Relaxed structures from a DFT study of the etch step *NH2 + *NH → *N + NH3(g) (NH3 forming from NH2 and a neighbouring NH; once the site has reacted with 3 HF) on bare AlN(10-10)

They can include metastable forms and reference structures, such as a clean host or a free molecule. Learned potentials proposed many of the starting structures, and made any amorphous part.

A slab (48 Al and 48 N atoms), relaxed in r2SCAN+rVV10 with the first 48 atoms held:
96
Lattice="10.556 0 0 -4.6852 8.7729 0 0 0 22.5" pbc="T T F"
N 8.3 0.931 6.001
N 0.482 2.393 6
N 3.22 3.856 6
N 5.958 5.318 6
N -1.861 6.78 6
N 0.877 8.242 6
Al 1.306 0.851 6.201
Al 4.044 2.313 6.201
Al 6.782 3.775 6.202
Al -1.037 5.237 6.201
Al 1.701 6.699 6.201
Al 4.439 8.161 6.201
Al 6.656 0.716 6.763
N 3.024 0.928 6.84
Al -1.162 2.178 6.763
N 5.762 2.39 6.84
Al 1.576 3.64 6.763
N -2.057 3.853 6.84
Al 4.313 5.102 6.763
N 0.681 5.315 6.84
Al -3.505 6.564 6.763
N 3.419 6.777 6.84
Al -0.767 8.026 6.763
N -4.399 8.239 6.84
N 6.92 0.221 8.64
N -0.898 1.683 8.64
N 1.84 3.146 8.64
N 4.577 4.608 8.64
N -3.241 6.07 8.64
N -0.503 7.532 8.64
Al -0.009 0.019 8.68
Al 2.728 1.482 8.68
Al 5.466 2.944 8.681
Al -2.352 4.406 8.681
Al 0.386 5.868 8.68
Al 3.124 7.33 8.68
Al 5.277 0.003 9.512
N 1.644 0.218 9.535
Al 8.015 1.465 9.512
N 4.381 1.68 9.535
Al 0.197 2.927 9.512
N 7.119 3.143 9.536
Al 2.934 4.389 9.512
N -0.699 4.605 9.535
Al 5.673 5.851 9.512
N 2.039 6.067 9.535
Al -2.146 7.314 9.512
N 4.777 7.529 9.535
Al 1.368 0.734 11.346
N 8.29 0.949 11.323
Al 4.106 2.196 11.346
N 0.472 2.411 11.323
Al 6.844 3.658 11.347
N 3.21 3.873 11.323
Al -0.974 5.121 11.346
N 5.948 5.336 11.323
Al 1.763 6.583 11.346
N -1.87 6.798 11.323
Al 4.501 8.045 11.346
N 0.867 8.26 11.323
Al 6.637 0.751 12.176
N 3.011 0.952 12.217
Al -1.181 2.213 12.176
N 5.749 2.414 12.217
Al 1.557 3.675 12.176
N -2.069 3.876 12.217
Al 4.294 5.137 12.176
N 0.668 5.339 12.217
Al -3.523 6.599 12.176
N 3.406 6.801 12.217
Al -0.786 8.061 12.176
N -4.412 8.263 12.217
N 6.933 0.197 14.015
N -0.885 1.659 14.015
N 1.852 3.122 14.015
N 4.59 4.584 14.015
N -3.228 6.046 14.015
N -0.49 7.508 14.015
Al 2.746 1.448 14.094
Al 5.484 2.91 14.095
Al -2.334 4.372 14.094
Al 0.404 5.834 14.095
Al 3.141 7.296 14.094
Al -4.677 8.758 14.094
Al 5.215 0.119 14.654
Al 7.953 1.582 14.654
Al 0.134 3.044 14.654
Al 2.872 4.506 14.654
Al 5.61 5.968 14.654
Al -2.208 7.431 14.654
N 1.653 0.2 14.857
N 4.391 1.662 14.857
N 7.129 3.124 14.856
N -0.689 4.586 14.857
N 2.049 6.049 14.858
N 4.786 7.511 14.857

A slab (48 Al, 1 F, 1 H and 48 N atoms), relaxed in r2SCAN+rVV10 with the first 48 atoms held:
98
Lattice="10.556 0 0 -4.6852 8.7729 0 0 0 22.5" pbc="T T F"
N 8.3 0.931 6.001
N 0.482 2.393 6
N 3.22 3.856 6
N 5.958 5.318 6
N -1.861 6.78 6
N 0.877 8.242 6
Al 1.306 0.851 6.201
Al 4.044 2.313 6.201
Al 6.782 3.775 6.202
Al -1.037 5.237 6.201
Al 1.701 6.699 6.201
Al 4.439 8.161 6.201
Al 6.656 0.716 6.763
N 3.024 0.928 6.84
Al -1.162 2.178 6.763
N 5.762 2.39 6.84
Al 1.576 3.64 6.763
N -2.057 3.853 6.84
Al 4.313 5.102 6.763
N 0.681 5.315 6.84
Al -3.505 6.564 6.763
N 3.419 6.777 6.84
Al -0.767 8.026 6.763
N -4.399 8.239 6.84
N 6.92 0.221 8.64
N -0.898 1.683 8.64
N 1.84 3.146 8.64
N 4.577 4.608 8.64
N -3.241 6.07 8.64
N -0.503 7.532 8.64
Al -0.009 0.019 8.68
Al 2.728 1.482 8.68
Al 5.466 2.944 8.681
Al -2.352 4.406 8.681
Al 0.386 5.868 8.68
Al 3.124 7.33 8.68
Al 5.277 0.003 9.512
N 1.644 0.218 9.535
Al 8.015 1.465 9.512
N 4.381 1.68 9.535
Al 0.197 2.927 9.512
N 7.119 3.143 9.536
Al 2.934 4.389 9.512
N -0.699 4.605 9.535
Al 5.673 5.851 9.512
N 2.039 6.067 9.535
Al -2.146 7.314 9.512
N 4.777 7.529 9.535
Al 1.362 0.746 11.336
N 8.302 0.957 11.326
Al 4.099 2.199 11.346
N 0.472 2.412 11.316
Al 6.841 3.653 11.345
N 3.197 3.868 11.326
Al -0.972 5.116 11.344
N 5.939 5.333 11.322
Al 1.769 6.582 11.344
N -1.871 6.798 11.321
Al 4.502 8.052 11.346
N 0.874 8.265 11.321
Al 6.65 0.755 12.179
N 2.999 0.939 12.232
Al -1.164 2.227 12.208
N 5.741 2.41 12.219
Al 1.536 3.669 12.208
N 8.48 3.879 12.204
Al 4.284 5.129 12.179
N 0.67 5.345 12.203
Al 7.031 6.589 12.163
N 3.414 6.805 12.218
Al -0.776 8.057 12.163
N -4.395 8.266 12.232
N 6.946 0.204 14.02
N -0.87 1.684 14.02
N 1.823 3.123 14.021
N 4.577 4.576 14.02
N 7.31 6.038 13.995
N -0.474 7.518 13.995
Al 10.508 0 14.058
Al 2.766 1.503 14.058
Al 5.484 2.908 14.099
Al -2.322 4.355 14.075
Al 0.411 5.815 14.074
Al 3.142 7.295 14.098
Al 5.232 0.121 14.648
Al 5.6 5.955 14.648
Al 7.975 1.591 14.664
Al 2.852 4.492 14.664
Al -2.14 7.302 14.652
N 7.127 3.125 14.847
N -0.714 4.632 14.838
N 2.049 6.051 14.848
N 1.685 0.14 14.892
N 4.387 1.652 14.863
N 4.797 7.508 14.863
Al 0.139 3.035 14.953
H 1.499 0.489 15.836
F 0.512 2.337 16.45

A slab (48 Al, 1 F, 1 H and 48 N atoms), relaxed in r2SCAN+rVV10 with the first 48 atoms held:
98
Lattice="10.556 0 0 -4.6852 8.7729 0 0 0 22.5" pbc="T T F"
N 8.3 0.931 6.001
N 0.482 2.393 6
N 3.22 3.856 6
N 5.958 5.318 6
N -1.861 6.78 6
N 0.877 8.242 6
Al 1.306 0.851 6.201
Al 4.044 2.313 6.201
Al 6.782 3.775 6.202
Al -1.037 5.237 6.201
Al 1.701 6.699 6.201
Al 4.439 8.161 6.201
Al 6.656 0.716 6.763
N 3.024 0.928 6.84
Al -1.162 2.178 6.763
N 5.762 2.39 6.84
Al 1.576 3.64 6.763
N -2.057 3.853 6.84
Al 4.313 5.102 6.763
N 0.681 5.315 6.84
Al -3.505 6.564 6.763
N 3.419 6.777 6.84
Al -0.767 8.026 6.763
N -4.399 8.239 6.84
N 6.92 0.221 8.64
N -0.898 1.683 8.64
N 1.84 3.146 8.64
N 4.577 4.608 8.64
N -3.241 6.07 8.64
N -0.503 7.532 8.64
Al -0.009 0.019 8.68
Al 2.728 1.482 8.68
Al 5.466 2.944 8.681
Al -2.352 4.406 8.681
Al 0.386 5.868 8.68
Al 3.124 7.33 8.68
Al 5.277 0.003 9.512
N 1.644 0.218 9.535
Al 8.015 1.465 9.512
N 4.381 1.68 9.535
Al 0.197 2.927 9.512
N 7.119 3.143 9.536
Al 2.934 4.389 9.512
N -0.699 4.605 9.535
Al 5.673 5.851 9.512
N 2.039 6.067 9.535
Al -2.146 7.314 9.512
N 4.777 7.529 9.535
Al 1.366 0.738 11.334
N 8.291 0.946 11.325
Al 4.107 2.192 11.344
N 0.471 2.413 11.324
Al 6.837 3.662 11.346
N 3.213 3.871 11.325
Al -0.976 5.124 11.344
N 5.949 5.344 11.326
Al 1.763 6.591 11.345
N -1.87 6.797 11.314
Al 4.504 8.042 11.344
N 0.86 8.263 11.325
Al 6.633 0.748 12.182
N 3 0.943 12.219
Al 9.367 2.219 12.17
N 5.744 2.413 12.219
Al 1.556 3.685 12.17
N 8.481 3.877 12.209
Al 4.299 5.139 12.182
N 0.671 5.344 12.209
Al -3.502 6.594 12.201
N 3.41 6.804 12.219
Al -0.793 8.041 12.201
N -4.398 8.267 12.219
N 6.931 0.198 14.024
Al 2.783 1.465 14.041
N -0.88 1.653 14.016
N 1.855 3.113 14.016
N 4.59 4.586 14.024
N -3.227 6.07 14.013
N -0.511 7.521 14.013
Al 5.844 8.737 14.041
Al 5.483 2.909 14.1
Al 8.205 4.391 14.086
Al 0.398 5.859 14.086
Al 3.143 7.297 14.1
Al 0.12 3.071 14.613
Al 5.209 0.102 14.669
Al 7.951 1.586 14.656
Al 2.869 4.51 14.657
Al 5.628 5.964 14.669
N 7.129 3.127 14.848
N -0.696 4.599 14.811
N 2.046 6.05 14.849
N 1.656 0.194 14.851
N 4.388 1.656 14.863
Al -2.13 7.283 14.936
N 4.793 7.51 14.862
H 1.54 0.411 15.843
F -1.986 7.011 16.576

A slab (48 Al, 2 F, 2 H and 48 N atoms), relaxed in r2SCAN+rVV10 with the first 48 atoms held:
100
Lattice="10.556 0 0 -4.6852 8.7729 0 0 0 22.5" pbc="T T F"
N 8.3 0.931 6.001
N 0.482 2.393 6
N 3.22 3.856 6
N 5.958 5.318 6
N -1.861 6.78 6
N 0.877 8.242 6
Al 1.306 0.851 6.201
Al 4.044 2.313 6.201
Al 6.782 3.775 6.202
Al -1.037 5.237 6.201
Al 1.701 6.699 6.201
Al 4.439 8.161 6.201
Al 6.656 0.716 6.763
N 3.024 0.928 6.84
Al -1.162 2.178 6.763
N 5.762 2.39 6.84
Al 1.576 3.64 6.763
N -2.057 3.853 6.84
Al 4.313 5.102 6.763
N 0.681 5.315 6.84
Al -3.505 6.564 6.763
N 3.419 6.777 6.84
Al -0.767 8.026 6.763
N -4.399 8.239 6.84
N 6.92 0.221 8.64
N -0.898 1.683 8.64
N 1.84 3.146 8.64
N 4.577 4.608 8.64
N -3.241 6.07 8.64
N -0.503 7.532 8.64
Al -0.009 0.019 8.68
Al 2.728 1.482 8.68
Al 5.466 2.944 8.681
Al -2.352 4.406 8.681
Al 0.386 5.868 8.68
Al 3.124 7.33 8.68
Al 5.277 0.003 9.512
N 1.644 0.218 9.535
Al 8.015 1.465 9.512
N 4.381 1.68 9.535
Al 0.197 2.927 9.512
N 7.119 3.143 9.536
Al 2.934 4.389 9.512
N -0.699 4.605 9.535
Al 5.673 5.851 9.512
N 2.039 6.067 9.535
Al -2.146 7.314 9.512
N 4.777 7.529 9.535
Al 1.365 0.74 11.339
N 8.293 0.942 11.327
N 0.474 2.407 11.31
Al 6.822 3.662 11.325
N 3.214 3.867 11.327
Al -0.98 5.13 11.325
N 5.953 5.356 11.334
Al 1.772 6.603 11.325
N -1.873 6.803 11.324
N 0.848 8.267 11.333
Al 4.102 2.189 11.351
Al 4.509 8.044 11.351
Al 6.635 0.748 12.188
Al -1.168 2.21 12.182
N 5.744 2.415 12.218
Al 1.552 3.662 12.182
N 8.482 3.859 12.153
Al 4.298 5.137 12.188
N 0.686 5.333 12.153
Al -3.498 6.61 12.232
N 3.408 6.805 12.218
Al -0.809 8.046 12.232
N 2.984 0.951 12.255
N -4.397 8.284 12.256
N 6.918 0.192 14.034
N -0.893 1.75 14.019
N 1.782 3.178 14.019
Al 8.141 4.278 13.953
N 4.603 4.593 14.034
Al 0.526 5.849 13.953
N 7.339 6.014 14.021
N -0.47 7.481 14.021
Al 10.495 0.038 14.068
Al 2.741 1.534 14.068
Al 5.474 2.905 14.1
Al 3.151 7.302 14.1
Al 5.185 0.105 14.676
Al 7.96 1.562 14.673
Al 2.884 4.489 14.673
Al 5.639 5.985 14.676
N -0.796 4.787 14.751
N 4.366 1.663 14.853
N 7.119 3.095 14.852
Al 0.077 3.151 14.914
N 2.078 6.041 14.852
N 4.799 7.532 14.853
N 1.511 0.466 15.05
Al -1.682 6.445 15.012
H -2.763 8.47 15.578
H 1.187 1.074 15.813
F 0.357 2.628 16.49
F -2.015 7.071 16.525

A slab (48 Al, 3 F, 3 H and 48 N atoms), relaxed in r2SCAN+rVV10 with the first 48 atoms held:
102
Lattice="10.556 0 0 -4.6852 8.7729 0 0 0 22.5" pbc="T T F"
N 8.3 0.931 6.001
N 0.482 2.393 6
N 3.22 3.856 6
N 5.958 5.318 6
N -1.861 6.78 6
N 0.877 8.242 6
Al 1.306 0.851 6.201
Al 4.044 2.313 6.201
Al 6.782 3.775 6.202
Al -1.037 5.237 6.201
Al 1.701 6.699 6.201
Al 4.439 8.161 6.201
Al 6.656 0.716 6.763
N 3.024 0.928 6.84
Al -1.162 2.178 6.763
N 5.762 2.39 6.84
Al 1.576 3.64 6.763
N -2.057 3.853 6.84
Al 4.313 5.102 6.763
N 0.681 5.315 6.84
Al -3.505 6.564 6.763
N 3.419 6.777 6.84
Al -0.767 8.026 6.763
N -4.399 8.239 6.84
N 6.92 0.221 8.64
N -0.898 1.683 8.64
N 1.84 3.146 8.64
N 4.577 4.608 8.64
N -3.241 6.07 8.64
N -0.503 7.532 8.64
Al -0.009 0.019 8.68
Al 2.728 1.482 8.68
Al 5.466 2.944 8.681
Al -2.352 4.406 8.681
Al 0.386 5.868 8.68
Al 3.124 7.33 8.68
Al 5.277 0.003 9.512
N 1.644 0.218 9.535
Al 8.015 1.465 9.512
N 4.381 1.68 9.535
Al 0.197 2.927 9.512
N 7.119 3.143 9.536
Al 2.934 4.389 9.512
N -0.699 4.605 9.535
Al 5.673 5.851 9.512
N 2.039 6.067 9.535
Al -2.146 7.314 9.512
N 4.777 7.529 9.535
Al 1.357 0.74 11.342
N 8.294 0.944 11.321
Al 4.1 2.183 11.349
N 0.463 2.401 11.313
Al 6.825 3.66 11.324
N 3.209 3.865 11.321
Al -0.976 5.13 11.324
N 5.953 5.358 11.331
Al 1.773 6.61 11.325
N -1.868 6.807 11.323
Al 4.504 8.055 11.342
N 0.857 8.273 11.335
N 8.485 3.864 12.143
Al 6.649 0.763 12.213
Al 9.37 2.206 12.211
N 5.738 2.42 12.205
Al 1.545 3.657 12.176
Al 4.298 5.126 12.175
N 0.692 5.336 12.154
Al -3.489 6.606 12.221
N 3.426 6.807 12.232
Al -0.798 8.046 12.238
N 2.979 0.944 12.254
N -4.413 8.273 12.281
Al 8.155 4.253 13.945
N 6.928 0.215 14.022
N -0.925 1.762 14.037
N 1.781 3.174 14.004
N 4.589 4.584 14.014
Al 0.53 5.844 13.959
N -3.2 6.021 14
N -0.461 7.481 14.033
Al -0.055 0.104 14.051
Al 2.744 1.532 14.065
Al 5.487 2.888 14.083
Al 3.093 7.319 14.06
Al 5.208 0.11 14.682
Al 2.878 4.474 14.668
Al 5.702 5.861 14.671
N 4.365 1.661 14.842
N 7.095 3.136 14.845
N -0.79 4.783 14.753
Al 0.077 3.139 14.918
N 2.093 6.038 14.855
N 4.831 7.479 14.894
Al 7.953 1.551 14.962
Al -1.673 6.436 15.01
N 1.502 0.467 15.059
H -2.768 8.464 15.574
H 1.206 1.089 15.825
H 4.613 7.807 15.841
F 8.296 0.796 16.432
F 0.476 2.669 16.483
F -2.087 7.052 16.511

A slab (48 Al, 3 F, 3 H and 48 N atoms), relaxed in r2SCAN+rVV10 with the first 48 atoms held:
102
Lattice="10.556 0 0 -4.6852 8.7729 0 0 0 22.5" pbc="T T F"
N 8.3 0.931 6.001
N 0.482 2.393 6
N 3.22 3.856 6
N 5.958 5.318 6
N -1.861 6.78 6
N 0.877 8.242 6
Al 1.306 0.851 6.201
Al 4.044 2.313 6.201
Al 6.782 3.775 6.202
Al -1.037 5.237 6.201
Al 1.701 6.699 6.201
Al 4.439 8.161 6.201
Al 6.656 0.716 6.763
N 3.024 0.928 6.84
Al -1.162 2.178 6.763
N 5.762 2.39 6.84
Al 1.576 3.64 6.763
N -2.057 3.853 6.84
Al 4.313 5.102 6.763
N 0.681 5.315 6.84
Al -3.505 6.564 6.763
N 3.419 6.777 6.84
Al -0.767 8.026 6.763
N -4.399 8.239 6.84
N 6.92 0.221 8.64
N -0.898 1.683 8.64
N 1.84 3.146 8.64
N 4.577 4.608 8.64
N -3.241 6.07 8.64
N -0.503 7.532 8.64
Al -0.009 0.019 8.68
Al 2.728 1.482 8.68
Al 5.466 2.944 8.681
Al -2.352 4.406 8.681
Al 0.386 5.868 8.68
Al 3.124 7.33 8.68
Al 5.277 0.003 9.512
N 1.644 0.218 9.535
Al 8.015 1.465 9.512
N 4.381 1.68 9.535
Al 0.197 2.927 9.512
N 7.119 3.143 9.536
Al 2.934 4.389 9.512
N -0.699 4.605 9.535
Al 5.673 5.851 9.512
N 2.039 6.067 9.535
Al -2.146 7.314 9.512
N 4.777 7.529 9.535
Al 1.37 0.738 11.34
N 8.289 0.946 11.325
Al 4.098 2.192 11.341
N 0.476 2.404 11.312
Al 6.823 3.659 11.324
N 3.212 3.869 11.328
Al -0.987 5.135 11.324
N 5.954 5.352 11.332
Al 1.77 6.606 11.323
N -1.87 6.812 11.328
Al 4.509 8.051 11.348
N 0.846 8.265 11.327
N 0.678 5.335 12.149
Al 6.631 0.729 12.204
Al -1.171 2.207 12.187
N 5.731 2.406 12.221
Al 1.545 3.669 12.177
N 8.48 3.856 12.155
Al 4.297 5.146 12.181
Al -3.495 6.61 12.234
N 3.412 6.808 12.206
N 3 0.955 12.267
Al -0.789 8.042 12.263
N -4.393 8.289 12.256
Al 0.503 5.871 13.944
N 6.909 0.204 14.009
Al 2.703 1.516 14.039
N -0.897 1.754 14.029
Al 5.508 2.921 14.048
N 1.788 3.171 14.018
Al 8.143 4.278 13.959
N 4.602 4.583 14.034
N 7.335 6.006 14.014
N -0.481 7.504 14.041
Al 10.488 0.04 14.069
Al 3.147 7.326 14.086
Al 2.868 4.521 14.632
Al 7.949 1.545 14.687
Al 5.64 5.986 14.678
N -0.799 4.789 14.754
N 2.069 6.058 14.806
N 4.798 7.53 14.842
N 4.368 1.656 14.863
N 7.114 3.09 14.856
Al 0.076 3.159 14.92
Al 0.597 8.731 14.945
Al -1.69 6.454 15.021
N 1.511 0.467 15.06
H -2.788 8.457 15.591
H 1.17 1.076 15.816
H 4.288 1.874 15.86
F 0.395 2.633 16.487
F -2.145 7.045 16.515
F 0.858 8.54 16.577

A slab (48 Al, 3 F and 47 N atoms), relaxed in r2SCAN+rVV10 with the first 48 atoms held:
98
Lattice="10.556 0 0 -4.6852 8.7729 0 0 0 22.5" pbc="T T F"
N 8.3 0.93 6
N 0.48 2.39 6
N 3.22 3.86 6
N 5.96 5.32 6
N -1.86 6.78 6
N 0.88 8.24 6
Al 1.31 0.85 6.2
Al 4.04 2.31 6.2
Al 6.78 3.77 6.2
Al -1.04 5.24 6.2
Al 1.7 6.7 6.2
Al 4.44 8.16 6.2
Al 6.66 0.72 6.76
N 3.02 0.93 6.84
Al -1.16 2.18 6.76
N 5.76 2.39 6.84
Al 1.58 3.64 6.76
N 8.496 3.85 6.84
Al 4.31 5.1 6.76
N 0.68 5.31 6.84
Al -3.5 6.56 6.76
N 3.42 6.78 6.84
Al -0.77 8.03 6.76
N -4.4 8.24 6.84
N 6.92 0.22 8.64
N 9.656 1.68 8.64
N 1.84 3.15 8.64
N 4.58 4.61 8.64
N -3.24 6.07 8.64
N -0.5 7.53 8.64
Al -0.01 0.02 8.68
Al 2.73 1.48 8.68
Al 5.47 2.94 8.68
Al -2.35 4.41 8.68
Al 0.39 5.87 8.68
Al 3.12 7.33 8.68
Al 5.28 0 9.51
N 1.64 0.22 9.53
Al 8.01 1.47 9.51
N 4.38 1.68 9.54
Al 0.2 2.93 9.51
N 7.12 3.14 9.54
Al 2.93 4.39 9.51
N -0.7 4.6 9.54
Al 5.67 5.85 9.51
N 2.04 6.07 9.53
Al -2.15 7.31 9.51
N 4.78 7.53 9.53
Al 1.363 0.743 11.327
N 8.291 0.946 11.329
Al 4.106 2.195 11.346
N 0.475 2.409 11.309
Al 6.823 3.662 11.333
N 3.211 3.871 11.329
Al -0.981 5.129 11.332
N 5.95 5.354 11.332
Al 1.772 6.601 11.33
N -1.874 6.802 11.32
Al 4.503 8.045 11.34
N 0.851 8.266 11.332
Al 6.634 0.747 12.196
N 2.987 0.952 12.235
Al -1.168 2.215 12.185
N 5.74 2.415 12.224
Al 1.547 3.666 12.186
N 8.482 3.861 12.163
Al 4.298 5.138 12.195
N 0.684 5.334 12.161
Al -3.497 6.605 12.231
N 3.41 6.808 12.22
Al -0.805 8.041 12.23
N -4.4 8.283 12.233
Al 10.474 0.038 14.018
N 6.916 0.193 14.046
Al 2.752 1.552 14.019
N -0.881 1.74 14.023
N 1.782 3.163 14.024
Al 8.149 4.289 13.97
N 4.603 4.595 14.046
Al 0.513 5.848 13.97
N 7.338 6.018 14.017
N -0.472 7.482 14.016
Al 5.471 2.901 14.108
Al 3.155 7.303 14.105
Al 5.177 0.097 14.685
F 1.561 0.37 14.671
Al 7.966 1.56 14.686
Al 2.882 4.483 14.686
Al 5.649 5.987 14.684
N 4.342 1.652 14.849
N 7.12 3.09 14.849
N -0.798 4.791 14.772
N 2.082 6.038 14.848
N 4.82 7.546 14.846
Al 0.082 3.139 14.952
Al -1.708 6.494 15.034
F 0.375 2.589 16.496
F -2.028 7.099 16.542

A slab (48 Al, 3 F and 47 N atoms), relaxed in r2SCAN+rVV10 with the first 48 atoms held:
98
Lattice="10.556 0 0 -4.6852 8.7729 0 0 0 22.5" pbc="T T F"
N 8.3 0.931 6.001
N 0.482 2.393 6
N 3.22 3.856 6
N 5.958 5.318 6
N -1.861 6.78 6
N 0.877 8.242 6
Al 1.306 0.851 6.201
Al 4.044 2.313 6.201
Al 6.782 3.775 6.202
Al -1.037 5.237 6.201
Al 1.701 6.699 6.201
Al 4.439 8.161 6.201
Al 6.656 0.716 6.763
N 3.024 0.928 6.84
Al -1.162 2.178 6.763
N 5.762 2.39 6.84
Al 1.576 3.64 6.763
N -2.057 3.853 6.84
Al 4.313 5.102 6.763
N 0.681 5.315 6.84
Al -3.505 6.564 6.763
N 3.419 6.777 6.84
Al -0.767 8.026 6.763
N -4.399 8.239 6.84
N 6.92 0.221 8.64
N -0.898 1.683 8.64
N 1.84 3.146 8.64
N 4.577 4.608 8.64
N -3.241 6.07 8.64
N -0.503 7.532 8.64
Al -0.009 0.019 8.68
Al 2.728 1.482 8.68
Al 5.466 2.944 8.681
Al -2.352 4.406 8.681
Al 0.386 5.868 8.68
Al 3.124 7.33 8.68
Al 5.277 0.003 9.512
N 1.644 0.218 9.535
Al 8.015 1.465 9.512
N 4.381 1.68 9.535
Al 0.197 2.927 9.512
N 7.119 3.143 9.536
Al 2.934 4.389 9.512
N -0.699 4.605 9.535
Al 5.673 5.851 9.512
N 2.039 6.067 9.535
Al -2.146 7.314 9.512
N 4.777 7.529 9.535
Al 1.361 0.747 11.326
N 8.291 0.944 11.331
Al 4.126 2.199 11.328
N 0.47 2.407 11.313
Al 6.824 3.661 11.331
N 3.21 3.865 11.335
Al -0.982 5.142 11.328
N 5.949 5.355 11.329
Al 1.769 6.606 11.335
N -1.869 6.817 11.327
Al 4.478 8.038 11.325
N 0.852 8.268 11.33
Al 6.626 0.733 12.236
N 2.988 0.939 12.223
Al -1.181 2.225 12.178
N 5.747 2.416 12.215
Al 1.534 3.68 12.18
N 8.485 3.867 12.16
Al 4.298 5.139 12.207
N 0.675 5.34 12.166
Al -3.485 6.588 12.231
N 3.411 6.807 12.225
N -4.398 8.279 12.24
Al -0.774 8.032 12.28
Al 2.917 1.678 13.907
Al 5.562 8.765 13.919
N 6.919 0.194 14.037
N -0.887 1.729 14.036
N 1.779 3.124 14.016
Al 8.161 4.294 13.972
N 4.62 4.581 14.04
Al 0.502 5.868 13.987
N 7.343 6.012 14.002
Al 5.502 2.892 14.106
Al 3.106 7.295 14.137
N -0.471 7.507 14.053
Al 7.932 1.544 14.733
Al 2.908 4.442 14.705
Al 5.667 5.959 14.699
N 4.376 1.674 14.849
N -0.794 4.782 14.79
N 2.09 5.973 14.818
N 7.139 3.103 14.854
N 4.8 7.5 14.873
Al 5.216 0.05 15.001
Al 0.088 3.131 14.969
Al -1.706 6.508 15.046
F -2.29 7.185 16.44
F 0.411 2.521 16.479
F 0.948 8.376 16.546
